Relaxed structures from a DFT study of the coincidence interface of Al-terminated θ-CuAl2(001) with N-terminated WC-type TaN(0001)

They can include metastable forms and reference structures, such as a clean host or a free molecule. Learned potentials proposed many of the starting structures, and made any amorphous part.

A periodic cell (Al70Cu35N60Ta45), relaxed in r2SCAN with the first 48 atoms held:
210
Lattice="6.0007 6.0007 0 -12.0015 6.0007 0 1.5852 -1.3009 23.6396" pbc="T T T"
Al -8.074 5.601 0.441
Al -1.45 0.996 0.473
Al -2.293 3.872 0.487
Al 1.599 7.714 0.482
Al -3.996 9.331 0.515
Al -6.825 10.152 0.461
Al 1.628 1.813 0.561
Al 0.846 4.563 0.598
Cu -5.98 7.373 0.611
Al -0.714 9.259 0.893
Cu -3.841 5.902 1.234
Al -1.35 6.651 1.284
Al -6.101 5.564 2.236
Al -7.888 7.92 2.162
Cu -2.649 1.955 2.321
Cu -5.014 10.534 2.428
Cu 1.982 3.506 2.487
Cu -4.348 3.861 2.458
Ta -8.792 6.501 21.637
Ta 0.441 1.294 21.697
Ta -2.379 2.1 21.724
Ta -5.167 2.895 21.742
Ta 2.414 3.296 21.659
Ta -8.007 3.704 21.722
Ta -0.363 4.107 21.736
Ta 4.445 5.267 21.725
Ta -6.003 5.741 21.702
Ta 1.62 6.073 21.738
Ta -3.972 7.672 21.686
Ta -6.811 8.509 21.743
Ta -4.737 10.483 21.701
Ta -3.17 4.881 21.793
Ta -1.151 6.881 21.773
N 3.539 2.09 23.045
N -4.884 4.519 23.048
N -5.588 7.357 23.024
N 1.65 0.088 23.064
N -1.157 0.886 23.14
N -3.944 1.644 23.102
N 0.851 2.896 23.087
N -1.916 3.66 23.081
N 5.71 4.121 23.129
N 2.834 4.846 23.128
N -7.643 5.353 23.067
N 0.045 5.705 23.078
N -2.757 6.54 23.082
N -3.585 9.213 23.106
N -0.752 8.518 23.296
Cu -0.269 2.575 2.338
Cu 0.581 7.7 2.706
Cu 4.326 4.399 2.82
Cu -1.965 4.677 2.772
Cu -8.531 5.182 2.814
Cu -5.401 8 2.843
Al -10.387 6.829 3.162
Al 2.275 5.906 3.511
Al -3.907 6.06 3.796
Al -3.267 8.939 3.752
Al -1.091 0.71 3.934
Al -1.289 6.93 4.13
Al 0.162 4.231 4.243
Al -6.008 3.783 4.301
Al -3.102 2.745 4.429
Al -7.192 6.747 4.407
Al 3.063 2.752 4.537
Al -5.971 9.921 4.54
Cu 0.793 1.889 5.23
Cu -8.124 4.625 5.228
Cu -2.138 4.852 5.214
Cu 0.835 7.61 5.232
Cu -5.095 7.715 5.27
Cu 3.9 4.85 5.354
Al -9.263 6.715 6.391
Al -1.191 2.749 6.478
Al -4.276 3.842 6.523
Al -3.108 6.823 6.477
Al 2.879 6.778 6.5
Al -4.142 9.785 6.5
Al -6.114 5.688 6.588
Al -0.133 5.732 6.61
Al 5.903 5.784 6.569
Al -7.261 8.659 6.628
Al -1.199 8.682 6.559
Al 1.762 3.826 6.703
Cu -8.19 4.786 7.635
Cu -2.198 4.805 7.618
Cu -5.134 7.777 7.646
Cu 0.824 7.746 7.737
Cu 0.783 1.75 7.834
Cu 3.866 4.761 7.843
Al -3.15 2.816 8.656
Al -10.172 5.733 8.847
Al -4.223 5.72 8.824
Al -6.073 9.762 8.835
Al -1.323 0.866 8.888
Al -6.162 3.817 8.875
Al -0.238 3.811 8.857
Al 1.771 5.649 8.878
Al -7.206 6.846 8.851
Al -1.251 6.802 8.905
Al -3.109 8.775 8.918
Al 2.85 2.668 8.981
Cu -8.172 4.802 10.048
Cu -5.116 7.808 10.047
Cu -2.172 4.788 10.13
Al 0.954 7.726 10.315
Al 3.913 4.722 10.441
Al 0.672 1.736 10.518
Al -2.237 2.437 11.052
Al -4.311 4.085 11.213
Al -6.226 5.906 11.207
Al -3.298 6.724 11.177
Al -8.876 6.796 11.194
Al -5.318 10.819 11.193
Cu -6.8 3.206 11.309
Cu -6.991 8.614 11.343
Cu -0.183 3.998 11.406
Cu 1.891 5.827 11.432
Cu -0.87 6.571 11.434
Cu 2.373 3.182 11.467
Cu -3.459 9.207 11.475
Cu -1.065 0.487 11.649
Al -2.266 8.032 13.327
Al 4.094 3.716 13.375
Al 1.261 4.456 13.38
Al -9.252 4.94 13.374
Al -1.515 5.205 13.378
Al -7.188 6.927 13.412
Al 0.522 7.239 13.364
Al -5.213 8.97 13.374
Al 2.023 1.642 13.45
Al -0.829 2.506 13.451
Al -6.321 4.115 13.462
Al -4.381 6.035 13.464
Al 3.209 6.548 13.464
N 0.839 2.861 14.444
N 2.864 4.865 14.445
N -7.587 5.28 14.426
N -2.743 6.477 14.444
N -5.55 7.309 14.415
N -0.746 8.469 14.448
N 1.69 0.097 14.516
N -1.233 0.959 14.53
N 3.642 2.086 14.473
N -1.912 3.717 14.514
N 5.622 4.026 14.511
N -4.826 4.546 14.53
N 0.058 5.669 14.489
N 2.005 7.635 14.508
N -3.553 9.28 14.461
Ta 0.418 1.268 15.89
Ta -2.396 2.117 15.906
Ta -5.153 2.89 15.895
Ta 2.44 3.284 15.924
Ta -7.974 3.683 15.919
Ta -0.358 4.087 15.943
Ta -3.168 4.876 15.897
Ta 4.453 5.298 15.886
Ta -5.976 5.698 15.935
Ta 1.636 6.078 15.941
Ta -8.765 6.484 15.933
Ta -1.161 6.883 15.932
Ta -3.96 7.696 15.917
Ta -6.764 8.487 15.932
Ta -4.783 10.503 15.883
N 1.624 0.087 17.346
N 5.632 4.094 17.349
N -1.179 0.896 17.351
N -3.979 1.693 17.366
N 3.627 2.097 17.362
N 0.828 2.882 17.357
N -1.974 3.7 17.368
N -4.771 4.492 17.358
N 2.842 4.893 17.358
N -7.573 5.28 17.364
N 0.026 5.697 17.38
N -2.767 6.486 17.364
N -5.561 7.296 17.365
N -0.766 8.49 17.363
N -3.57 9.291 17.354
Ta 0.424 1.288 18.797
Ta -2.372 2.092 18.82
Ta -5.17 2.89 18.826
Ta 2.429 3.292 18.799
Ta -7.965 3.681 18.815
Ta -0.372 4.091 18.827
Ta -3.169 4.888 18.833
Ta 4.433 5.293 18.807
Ta -5.967 5.689 18.816
Ta 1.632 6.092 18.827
Ta -8.772 6.487 18.795
Ta -1.167 6.889 18.837
Ta -3.964 7.683 18.811
Ta -6.768 8.492 18.813
Ta -4.77 10.486 18.8
N 1.615 0.092 20.218
N -1.175 0.89 20.239
N 3.624 2.101 20.217
N 0.821 2.889 20.227
N 5.63 4.095 20.245
N 2.837 4.899 20.24
N -7.578 5.291 20.231
N -5.587 7.306 20.231
N -3.57 9.29 20.234
N -3.977 1.699 20.262
N -1.981 3.697 20.269
N -4.775 4.495 20.268
N 0.026 5.7 20.266
N -2.762 6.477 20.269
N -0.77 8.497 20.265

A periodic cell (Al70Cu35N60Ta45), relaxed in r2SCAN with the first 48 atoms held:
210
Lattice="6.0007 6.0007 0 -12.0015 6.0007 0 1.5852 -1.3009 23.6396" pbc="T T T"
Al -8.074 5.601 0.441
Al -1.45 0.996 0.473
Al -2.293 3.872 0.487
Al 1.599 7.714 0.482
Al -3.996 9.331 0.515
Al -6.825 10.152 0.461
Al 1.628 1.813 0.561
Al 0.846 4.563 0.598
Cu -5.98 7.373 0.611
Al -0.714 9.259 0.893
Cu -3.841 5.902 1.234
Al -1.35 6.651 1.284
Al -6.101 5.564 2.236
Al -7.888 7.92 2.162
Cu -2.649 1.955 2.321
Cu -5.014 10.534 2.428
Cu 1.982 3.506 2.487
Cu -4.348 3.861 2.458
Ta -8.792 6.501 21.637
Ta 0.441 1.294 21.697
Ta -2.379 2.1 21.724
Ta -5.167 2.895 21.742
Ta 2.414 3.296 21.659
Ta -8.007 3.704 21.722
Ta -0.363 4.107 21.736
Ta 4.445 5.267 21.725
Ta -6.003 5.741 21.702
Ta 1.62 6.073 21.738
Ta -3.972 7.672 21.686
Ta -6.811 8.509 21.743
Ta -4.737 10.483 21.701
Ta -3.17 4.881 21.793
Ta -1.151 6.881 21.773
N 3.539 2.09 23.045
N -4.884 4.519 23.048
N -5.588 7.357 23.024
N 1.65 0.088 23.064
N -1.157 0.886 23.14
N -3.944 1.644 23.102
N 0.851 2.896 23.087
N -1.916 3.66 23.081
N 5.71 4.121 23.129
N 2.834 4.846 23.128
N -7.643 5.353 23.067
N 0.045 5.705 23.078
N -2.757 6.54 23.082
N -3.585 9.213 23.106
N -0.752 8.518 23.296
Cu -0.268 2.581 2.345
Cu 0.577 7.704 2.702
Cu 4.32 4.411 2.815
Cu -1.966 4.683 2.769
Cu -8.53 5.197 2.807
Cu -5.405 8.011 2.836
Al -10.384 6.834 3.172
Al 2.275 5.916 3.513
Al -3.275 8.953 3.738
Al -3.907 6.072 3.787
Al -1.091 0.718 3.934
Al -1.292 6.95 4.124
Al 0.163 4.252 4.243
Al -6.007 3.799 4.298
Al -3.093 2.76 4.427
Al -7.192 6.765 4.398
Al 3.063 2.775 4.535
Al -5.989 9.934 4.536
Cu 0.785 1.914 5.229
Cu -8.13 4.642 5.21
Cu -2.137 4.875 5.209
Cu 0.831 7.632 5.224
Cu -5.096 7.731 5.255
Cu 3.892 4.871 5.367
Al -9.263 6.742 6.366
Al -1.198 2.78 6.486
Al -4.275 3.858 6.51
Al 2.871 6.814 6.5
Al -3.111 6.854 6.467
Al -4.153 9.81 6.48
Al -6.121 5.699 6.569
Al -0.132 5.759 6.611
Al 5.894 5.819 6.58
Al -7.282 8.688 6.64
Al -1.209 8.7 6.552
Al 1.767 3.864 6.707
Cu -8.205 4.803 7.609
Cu -2.203 4.84 7.609
Cu -5.158 7.801 7.616
Cu 0.807 7.784 7.739
Cu 0.778 1.801 7.838
Cu 3.862 4.815 7.861
Al -3.196 2.887 8.684
Al -4.229 5.726 8.776
Al -10.177 5.785 8.817
Al -7.243 6.832 8.827
Al -6.047 9.826 8.833
Al -1.355 0.975 8.896
Al -6.193 3.828 8.863
Al -0.244 3.87 8.859
Al 1.747 5.737 8.873
Al -1.245 6.842 8.914
Al -3.138 8.777 8.901
Al 2.868 2.7 8.979
Cu -8.22 4.794 10.012
Cu -5.149 7.762 9.978
Cu -2.166 4.84 10.118
Al 3.872 4.857 10.422
Al 0.926 7.801 10.397
Al 0.685 1.82 10.504
Cu -4.414 4.095 10.832
Al -2.381 2.573 11.125
Al -6.195 5.782 11.187
Al -8.945 6.709 11.214
Al -3.386 6.679 11.189
Al -6.99 8.58 11.22
Al -5.299 11.005 11.218
Cu -0.929 9.202 11.306
Cu -0.219 4.013 11.419
Cu 1.813 5.828 11.428
Cu -0.922 6.6 11.443
Cu 2.457 3.186 11.475
Cu -3.567 9.206 11.451
Cu -1.099 0.634 11.611
Al -2.276 8.022 13.307
Al 4.089 3.71 13.427
Al -6.313 4.09 13.446
Al 1.262 4.446 13.376
Al -9.251 4.924 13.382
Al -1.511 5.201 13.383
Al -7.18 6.893 13.42
Al 0.515 7.216 13.373
Al -5.21 8.97 13.399
Al 2.023 1.629 13.45
Al -0.83 2.499 13.453
Al -4.382 6.031 13.472
Al 3.21 6.546 13.453
N 0.845 2.853 14.439
N 2.863 4.865 14.447
N -7.585 5.266 14.427
N -2.741 6.471 14.45
N -5.552 7.302 14.427
N -0.745 8.458 14.443
N 1.691 0.089 14.525
N -1.233 0.951 14.536
N 3.647 2.075 14.474
N -1.911 3.711 14.516
N 5.625 4.026 14.526
N -4.824 4.535 14.519
N 0.058 5.66 14.494
N 2.006 7.626 14.505
N -3.551 9.274 14.463
Ta 0.419 1.264 15.892
Ta -2.395 2.111 15.906
Ta -5.152 2.883 15.892
Ta 2.44 3.278 15.927
Ta -7.97 3.676 15.919
Ta -0.357 4.081 15.944
Ta -3.167 4.869 15.896
Ta 4.453 5.297 15.893
Ta -5.973 5.689 15.934
Ta 1.637 6.073 15.943
Ta -8.762 6.478 15.936
Ta -1.16 6.878 15.933
Ta -3.958 7.688 15.92
Ta -6.762 8.479 15.939
Ta -4.781 10.499 15.892
N 1.625 0.084 17.349
N -1.178 0.893 17.354
N -3.978 1.688 17.366
N 3.628 2.092 17.366
N 0.829 2.878 17.359
N -1.973 3.696 17.368
N 5.632 4.09 17.354
N -4.769 4.487 17.356
N 2.842 4.889 17.361
N -7.571 5.274 17.364
N 0.026 5.693 17.381
N -2.767 6.481 17.364
N -5.56 7.29 17.367
N -0.764 8.486 17.362
N -3.568 9.286 17.356
Ta 0.425 1.286 18.799
Ta -2.372 2.089 18.821
Ta -5.169 2.887 18.826
Ta 2.43 3.29 18.801
Ta -7.964 3.678 18.815
Ta -0.372 4.088 18.828
Ta -3.169 4.885 18.833
Ta 4.434 5.29 18.81
Ta -5.966 5.685 18.816
Ta 1.632 6.09 18.828
Ta -8.77 6.483 18.796
Ta -1.166 6.886 18.837
Ta -3.963 7.68 18.812
Ta -6.767 8.489 18.816
Ta -4.769 10.483 18.802
N 1.615 0.091 20.219
N -1.175 0.889 20.24
N 3.624 2.099 20.218
N 0.822 2.887 20.228
N 5.63 4.093 20.246
N 2.837 4.897 20.241
N -7.577 5.289 20.231
N -5.586 7.304 20.231
N -3.569 9.288 20.234
N -3.977 1.697 20.262
N -1.981 3.696 20.269
N -4.775 4.494 20.268
N 0.026 5.698 20.266
N -2.762 6.475 20.269
N -0.77 8.496 20.265

A periodic cell (Al70Cu35N60Ta45), relaxed in r2SCAN with the first 48 atoms held:
210
Lattice="6.0007 6.0007 0 -12.0015 6.0007 0 1.5852 -1.3009 23.6396" pbc="T T T"
Al -8.074 5.601 0.441
Al -1.45 0.996 0.473
Al -2.293 3.872 0.487
Al 1.599 7.714 0.482
Al -3.996 9.331 0.515
Al -6.825 10.152 0.461
Al 1.628 1.813 0.561
Al 0.846 4.563 0.598
Cu -5.98 7.373 0.611
Al -0.714 9.259 0.893
Cu -3.841 5.902 1.234
Al -1.35 6.651 1.284
Al -6.101 5.564 2.236
Al -7.888 7.92 2.162
Cu -2.649 1.955 2.321
Cu -5.014 10.534 2.428
Cu 1.982 3.506 2.487
Cu -4.348 3.861 2.458
Ta -8.792 6.501 21.637
Ta 0.441 1.294 21.697
Ta -2.379 2.1 21.724
Ta -5.167 2.895 21.742
Ta 2.414 3.296 21.659
Ta -8.007 3.704 21.722
Ta -0.363 4.107 21.736
Ta 4.445 5.267 21.725
Ta -6.003 5.741 21.702
Ta 1.62 6.073 21.738
Ta -3.972 7.672 21.686
Ta -6.811 8.509 21.743
Ta -4.737 10.483 21.701
Ta -3.17 4.881 21.793
Ta -1.151 6.881 21.773
N 3.539 2.09 23.045
N -4.884 4.519 23.048
N -5.588 7.357 23.024
N 1.65 0.088 23.064
N -1.157 0.886 23.14
N -3.944 1.644 23.102
N 0.851 2.896 23.087
N -1.916 3.66 23.081
N 5.71 4.121 23.129
N 2.834 4.846 23.128
N -7.643 5.353 23.067
N 0.045 5.705 23.078
N -2.757 6.54 23.082
N -3.585 9.213 23.106
N -0.752 8.518 23.296
Cu -0.269 2.588 2.35
Cu 0.562 7.704 2.7
Cu 4.319 4.411 2.817
Cu -1.974 4.681 2.787
Cu -8.529 5.186 2.81
Cu -5.405 8.005 2.843
Al -10.382 6.832 3.17
Al 2.268 5.913 3.498
Al -3.272 8.943 3.749
Al -3.919 6.053 3.81
Al -1.091 0.719 3.93
Al -1.305 6.916 4.129
Al -6.011 3.776 4.298
Al 0.151 4.254 4.258
Al -3.108 2.759 4.43
Al -7.194 6.764 4.404
Al 3.064 2.771 4.534
Al -5.982 9.935 4.537
Cu 0.785 1.916 5.222
Cu -8.125 4.642 5.214
Cu 0.822 7.591 5.215
Cu -2.153 4.854 5.264
Cu -5.097 7.73 5.266
Cu 3.897 4.871 5.362
Al -9.268 6.735 6.366
Al -1.199 2.767 6.496
Al -4.276 3.854 6.528
Al -3.127 6.822 6.497
Al 2.873 6.806 6.494
Al -1.234 8.691 6.528
Al -4.155 9.81 6.485
Al -6.121 5.698 6.578
Al -0.155 5.731 6.634
Al 5.897 5.814 6.57
Al -7.284 8.691 6.639
Al 1.781 3.866 6.695
Cu -8.21 4.813 7.616
Cu -5.167 7.81 7.629
Cu -2.2 4.809 7.734
Cu 0.774 7.766 7.712
Cu 0.8 1.779 7.818
Cu 3.871 4.813 7.86
Al -3.2 2.753 8.642
Al -6.221 3.829 8.849
Al -0.111 3.85 8.824
Al -4.291 5.743 8.809
Al -10.18 5.77 8.831
Al -1.302 0.919 8.927
Al 1.816 5.755 8.891
Al -7.224 6.856 8.852
Al -1.325 6.891 8.875
Al -3.17 8.826 8.927
Al -6.086 9.805 8.857
Al 2.885 2.73 8.992
Cu -8.216 4.842 10.031
Cu -5.173 7.821 10.015
Al -2.141 4.704 10.324
Al 0.78 7.753 10.33
Al 0.742 1.775 10.493
Al 3.939 4.811 10.499
Cu -4.445 4.019 10.789
Al -2.718 2.173 11.152
Al -6.162 5.807 11.196
Al -8.822 6.845 11.19
Al -3.453 6.769 11.218
Al -5.31 10.917 11.209
Cu -0.949 9.221 11.313
Cu -0.128 3.973 11.393
Cu 1.847 5.898 11.441
Cu -1.005 6.593 11.436
Cu -6.971 8.673 11.355
Cu 2.41 3.235 11.473
Cu -3.524 9.255 11.47
Cu -1.002 0.632 11.645
Al -2.283 8.042 13.328
Al 2.015 1.636 13.438
Al -0.834 2.497 13.43
Al 4.096 3.694 13.397
Al -6.315 4.104 13.445
Al 1.27 4.451 13.382
Al -9.243 4.94 13.37
Al -1.508 5.204 13.394
Al -7.181 6.92 13.4
Al 0.522 7.225 13.356
Al -5.215 8.969 13.373
Al -4.39 6.038 13.484
Al 3.217 6.537 13.479
N 0.841 2.856 14.442
N 2.868 4.861 14.443
N -7.584 5.276 14.423
N -2.74 6.474 14.446
N -5.556 7.309 14.425
N -0.74 8.462 14.439
N 1.694 0.092 14.513
N -1.232 0.952 14.538
N 3.642 2.079 14.474
N -1.909 3.707 14.504
N 5.626 4.023 14.516
N -4.823 4.537 14.518
N 0.06 5.663 14.483
N 2.004 7.628 14.513
N -3.551 9.274 14.459
Ta 0.419 1.265 15.888
Ta -2.394 2.112 15.906
Ta -5.151 2.885 15.892
Ta 2.441 3.279 15.925
Ta -7.97 3.68 15.916
Ta -0.356 4.08 15.94
Ta -3.166 4.871 15.895
Ta 4.456 5.294 15.89
Ta -5.974 5.692 15.932
Ta 1.636 6.074 15.943
Ta -8.762 6.48 15.931
Ta -1.159 6.88 15.931
Ta -3.958 7.692 15.919
Ta -6.762 8.481 15.934
Ta -4.779 10.499 15.883
N 1.626 0.084 17.345
N -1.177 0.893 17.352
N -3.978 1.69 17.366
N 3.628 2.093 17.363
N 0.829 2.878 17.356
N -1.972 3.697 17.366
N 5.634 4.091 17.351
N -4.769 4.488 17.354
N 2.843 4.89 17.359
N -7.571 5.276 17.362
N 0.026 5.694 17.379
N -2.766 6.483 17.362
N -5.56 7.291 17.365
N -0.764 8.487 17.361
N -3.567 9.288 17.354
Ta 0.425 1.286 18.797
Ta -2.372 2.09 18.82
Ta -5.169 2.888 18.825
Ta 2.43 3.29 18.799
Ta -7.963 3.679 18.814
Ta -0.372 4.089 18.826
Ta -3.168 4.886 18.832
Ta 4.434 5.29 18.808
Ta -5.966 5.686 18.815
Ta 1.633 6.09 18.827
Ta -8.771 6.484 18.794
Ta -1.166 6.887 18.836
Ta -3.962 7.681 18.811
Ta -6.767 8.49 18.814
Ta -4.768 10.484 18.8
N 1.615 0.091 20.217
N -1.174 0.889 20.239
N 3.625 2.1 20.217
N 0.822 2.888 20.227
N 5.63 4.093 20.245
N 2.838 4.898 20.24
N -7.577 5.29 20.23
N -5.586 7.305 20.231
N -3.569 9.289 20.233
N -3.977 1.698 20.262
N -1.98 3.696 20.268
N -4.774 4.494 20.267
N 0.026 5.699 20.265
N -2.762 6.476 20.268
N -0.77 8.496 20.264

A periodic cell (Al70Cu35N60Ta45), relaxed in r2SCAN with the first 48 atoms held:
210
Lattice="6.0007 6.0007 0 -12.0015 6.0007 0 1.5852 -1.3009 23.6396" pbc="T T T"
Al -8.074 5.601 0.441
Al -1.45 0.996 0.473
Al -2.293 3.872 0.487
Al 1.599 7.714 0.482
Al -3.996 9.331 0.515
Al -6.825 10.152 0.461
Al 1.628 1.813 0.561
Al 0.846 4.563 0.598
Cu -5.98 7.373 0.611
Al -0.714 9.259 0.893
Cu -3.841 5.902 1.234
Al -1.35 6.651 1.284
Al -6.101 5.564 2.236
Al -7.888 7.92 2.162
Cu -2.649 1.955 2.321
Cu -5.014 10.534 2.428
Cu 1.982 3.506 2.487
Cu -4.348 3.861 2.458
Ta -8.792 6.501 21.637
Ta 0.441 1.294 21.697
Ta -2.379 2.1 21.724
Ta -5.167 2.895 21.742
Ta 2.414 3.296 21.659
Ta -8.007 3.704 21.722
Ta -0.363 4.107 21.736
Ta 4.445 5.267 21.725
Ta -6.003 5.741 21.702
Ta 1.62 6.073 21.738
Ta -3.972 7.672 21.686
Ta -6.811 8.509 21.743
Ta -4.737 10.483 21.701
Ta -3.17 4.881 21.793
Ta -1.151 6.881 21.773
N 3.539 2.09 23.045
N -4.884 4.519 23.048
N -5.588 7.357 23.024
N 1.65 0.088 23.064
N -1.157 0.886 23.14
N -3.944 1.644 23.102
N 0.851 2.896 23.087
N -1.916 3.66 23.081
N 5.71 4.121 23.129
N 2.834 4.846 23.128
N -7.643 5.353 23.067
N 0.045 5.705 23.078
N -2.757 6.54 23.082
N -3.585 9.213 23.106
N -0.752 8.518 23.296
Cu -0.268 2.573 2.332
Cu 0.59 7.699 2.697
Cu 4.317 4.408 2.817
Cu -1.955 4.671 2.765
Cu -8.531 5.199 2.802
Cu -5.399 8.002 2.831
Al -10.389 6.83 3.17
Al 2.273 5.904 3.502
Al -3.259 8.943 3.719
Al -3.893 6.059 3.782
Al -1.095 0.714 3.95
Al -1.269 6.925 4.108
Al -5.978 3.784 4.292
Al 0.179 4.209 4.255
Al -3.078 2.751 4.427
Al -7.192 6.768 4.401
Al 3.057 2.756 4.542
Al -6 9.911 4.527
Cu 0.795 1.876 5.247
Cu -8.104 4.63 5.186
Cu -2.11 4.857 5.199
Cu 0.855 7.602 5.214
Cu -5.081 7.72 5.244
Cu 3.894 4.849 5.372
Al -9.266 6.739 6.411
Al -3.087 6.834 6.435
Al -4.151 9.826 6.433
Al -1.179 2.746 6.487
Al -4.252 3.838 6.508
Al 2.893 6.785 6.515
Al -1.171 8.68 6.516
Al -6.087 5.69 6.551
Al -0.097 5.726 6.602
Al 5.893 5.783 6.595
Al -7.268 8.674 6.648
Al 1.776 3.813 6.725
Cu -8.18 4.813 7.566
Cu -2.169 4.821 7.59
Cu -5.134 7.788 7.607
Cu 0.837 7.748 7.729
Cu 0.781 1.739 7.865
Cu 3.874 4.765 7.871
Al -3.153 2.851 8.661
Al -4.19 5.717 8.749
Al -3.073 8.749 8.686
Al -6.133 3.806 8.815
Al -7.168 6.859 8.847
Al -1.358 0.899 8.933
Al -0.213 3.814 8.856
Al -10.174 5.711 8.891
Al 1.777 5.691 8.893
Al -1.211 6.825 8.902
Al -6.062 9.743 8.901
Al 2.855 2.641 8.996
Cu -8.106 4.799 9.933
Cu -5.037 7.762 9.997
Cu -2.114 4.823 10.072
Al 3.893 4.695 10.45
Al 0.956 7.765 10.384
Al 0.66 1.74 10.548
Cu -4.383 4.069 10.75
Al -2.358 2.62 11.127
Al -6.139 5.813 11.203
Al -3.394 6.512 11.23
Al -8.856 6.724 11.199
Cu -6.814 3.243 11.309
Al -3.418 9.24 11.256
Al -5.49 10.962 11.295
Cu -0.182 4.027 11.408
Cu 1.9 5.832 11.44
Cu -0.936 6.63 11.44
Cu -6.917 8.581 11.362
Cu 2.388 3.145 11.48
Cu -1.238 0.607 11.579
Al -2.255 7.995 13.317
Al -0.834 2.499 13.45
Al 4.089 3.701 13.374
Al 1.265 4.449 13.379
Al -9.255 4.966 13.416
Al -1.507 5.201 13.381
Al -7.175 6.912 13.399
Al 0.519 7.226 13.366
Al -5.243 8.97 13.395
Al 2.026 1.646 13.452
Al -6.319 4.109 13.463
Al -4.39 6.037 13.506
Al 3.207 6.546 13.481
N 0.836 2.859 14.445
N 2.864 4.861 14.447
N -7.584 5.279 14.441
N -5.558 7.306 14.438
N -0.748 8.465 14.449
N -3.561 9.277 14.424
N 1.68 0.106 14.527
N -1.234 0.958 14.539
N 3.646 2.078 14.474
N -1.914 3.715 14.515
N 5.613 4.032 14.523
N -4.827 4.536 14.531
N 0.057 5.666 14.492
N -2.743 6.475 14.467
N 2.001 7.633 14.511
Ta 0.415 1.27 15.895
Ta -2.397 2.116 15.91
Ta -5.156 2.886 15.897
Ta 2.439 3.282 15.927
Ta -7.976 3.68 15.916
Ta -0.359 4.085 15.944
Ta -3.168 4.873 15.902
Ta 4.449 5.297 15.891
Ta -5.978 5.693 15.943
Ta 1.634 6.076 15.945
Ta -8.765 6.483 15.938
Ta -1.162 6.882 15.938
Ta -3.962 7.695 15.92
Ta -6.766 8.484 15.937
Ta -4.788 10.503 15.888
N 1.622 0.087 17.349
N -1.181 0.896 17.355
N -3.981 1.691 17.368
N 3.626 2.095 17.366
N 0.826 2.881 17.36
N -1.975 3.7 17.371
N 5.629 4.093 17.353
N -4.772 4.49 17.36
N 2.84 4.891 17.361
N -7.575 5.277 17.365
N 0.024 5.696 17.383
N -2.769 6.485 17.367
N -5.562 7.294 17.368
N -0.768 8.49 17.364
N -3.572 9.291 17.354
Ta 0.423 1.288 18.8
Ta -2.374 2.091 18.822
Ta -5.171 2.889 18.828
Ta 2.428 3.292 18.801
Ta -7.966 3.68 18.815
Ta -0.373 4.09 18.829
Ta -3.17 4.887 18.836
Ta 4.432 5.292 18.809
Ta -5.968 5.687 18.818
Ta 1.631 6.092 18.829
Ta -8.773 6.486 18.797
Ta -1.168 6.889 18.839
Ta -3.965 7.683 18.813
Ta -6.769 8.492 18.816
Ta -4.771 10.486 18.801
N 1.614 0.092 20.219
N -1.176 0.89 20.241
N 3.623 2.101 20.218
N 0.821 2.889 20.228
N 5.629 4.094 20.245
N 2.837 4.898 20.241
N -7.578 5.29 20.231
N -5.587 7.306 20.232
N -3.57 9.289 20.234
N -3.978 1.698 20.263
N -1.981 3.697 20.27
N -4.776 4.495 20.269
N 0.025 5.699 20.266
N -2.763 6.477 20.27
N -0.771 8.497 20.266
